Relaxed surfaces of PNO (I212121)

Miller indices refer to the conventional cell with roughly a = 4.6 Å, b = 4.6 Å, c = 7.0 Å. A slab's termination, or an adsorbate's site, needn't be the most stable one. Unless it was free, the lattice is the bulk crystal's, which may come from another functional.

A (101) slab (8 N, 8 O and 8 P atoms), relaxed in r2SCAN with the first 9 atoms held:
24
Lattice="4.7931 0 0 -2.4165 4.1393 0 0 0 27.3319" pbc="T T F"
N 4.316 0.274 11.912
P -0.752 1.808 12.039
O 2.512 1.996 12.455
P 1.578 3.222 12.872
N 0.115 2.686 12.998
O 2.076 3.625 14.334
N 2.253 1.458 15.669
P 1.979 2.992 15.795
O 0.449 3.18 16.212
O 1.36 1.245 6.624
P 1.384 0.804 8.024
N -0.615 3.428 8.28
O -0.107 0.921 8.706
N 2.262 1.734 9.005
P -1.014 2.142 9.064
O -0.655 2.451 10.597
P 1.93 0.264 16.619
N -1.947 3.865 16.763
O 2.43 0.663 18.094
N 0.158 2.626 19.414
P 2.279 0.033 19.547
O 0.744 0.176 19.931
P -0.171 1.44 20.426
N 3.141 0.898 20.534

A (100) slab (10 N, 10 O and 10 P atoms), relaxed in r2SCAN:
30
Lattice="4.773 0 0 0 7.0245 0 0 0 24.7554" pbc="T T F"
O 2.942 7.014 6.759
N 0.164 1.619 7.298
P 3.575 0.856 7.733
P 1.172 2.287 8.213
N 2.649 2.024 8.482
O 0.616 3.51 9.02
O 4.153 0.041 9.054
N 2.343 5.321 9.515
P 3.561 6.087 10.124
P 1.182 4.526 10.164
N 4.723 5.253 10.778
O 2.975 0.026 11.27
O 1.784 3.535 11.261
N 4.772 1.781 11.733
P 3.58 0.993 12.378
P 1.193 2.558 12.378
N 2.387 1.781 13.023
O 4.184 0.026 13.486
O 0.602 3.535 13.494
N 2.437 5.253 13.978
P 1.204 4.526 14.591
P 3.598 6.087 14.632
N 0.043 5.321 15.24
O 3.007 0.041 15.701
O 1.77 3.51 15.735
N 4.51 2.024 16.273
P 1.214 2.287 16.542
P 3.585 0.856 17.023
N 2.222 1.619 17.458
O 4.218 7.014 17.996
